Relaxed point defects in Th2RhP (Cmcm)

Each is one defect in a periodic cell, named by the atoms that it adds and removes. Nearby atoms may have rearranged, and its site needn't be the most stable one. Unless it was free, the lattice is the bulk crystal's, which may come from another functional.

One interstitial He atom (HeP12Rh12Th24), relaxed in r2SCAN with the lattice free:
49
Lattice="7.9519 0 -8.3485 3.9695 0 -16.7031 17.895 11.7968 -12.5197" pbc="T T T"
P 21.884 7.347 -30.283
Th 25.859 10.276 -30.285
Th 19.895 7.425 -28.197
Rh 23.871 10.718 -28.211
Th 21.89 10.329 -26.175
P 17.907 7.347 -26.11
Th 11.946 1.571 -24.054
P 15.919 4.47 -24.022
Th 15.919 7.402 -24.022
Th 19.865 7.37 -24.02
He 21.887 9.018 -24.019
Rh 19.82 10.818 -24.021
Rh 23.954 10.818 -24.018
Rh 9.961 1.137 -21.959
Th 13.933 4.413 -21.933
P 17.909 7.351 -21.934
Th 21.883 10.329 -21.864
Th 15.924 7.417 -19.851
Th 7.971 1.554 -19.847
Th 11.943 1.56 -19.848
P 11.943 4.485 -19.848
P 15.921 4.481 -19.844
Th 19.897 7.417 -19.839
Rh 19.902 10.718 -19.827
Rh 23.878 10.73 -19.842
Rh 5.983 1.104 -17.777
Th 9.954 4.413 -17.763
Th 13.933 4.412 -17.765
P 13.934 7.349 -17.772
P 17.912 7.351 -17.756
Th 17.914 10.276 -17.753
Rh 9.965 1.121 -17.73
Th 21.881 10.276 -17.746
Th 7.967 1.549 -15.674
P 11.942 4.477 -15.672
Th 15.956 7.37 -15.67
Rh 19.902 10.692 -15.668
Rh 5.97 1.121 -13.618
Rh 9.952 1.104 -13.571
Th 9.955 4.421 -13.582
Th 13.936 4.412 -13.576
P 13.935 7.349 -13.57
Th 17.923 10.276 -13.589
Th 7.964 1.554 -11.501
P 11.948 4.481 -11.497
Rh 5.974 1.137 -9.389
Th 9.962 4.421 -9.411
Th 3.989 1.571 -7.294
P 7.976 4.477 -7.321
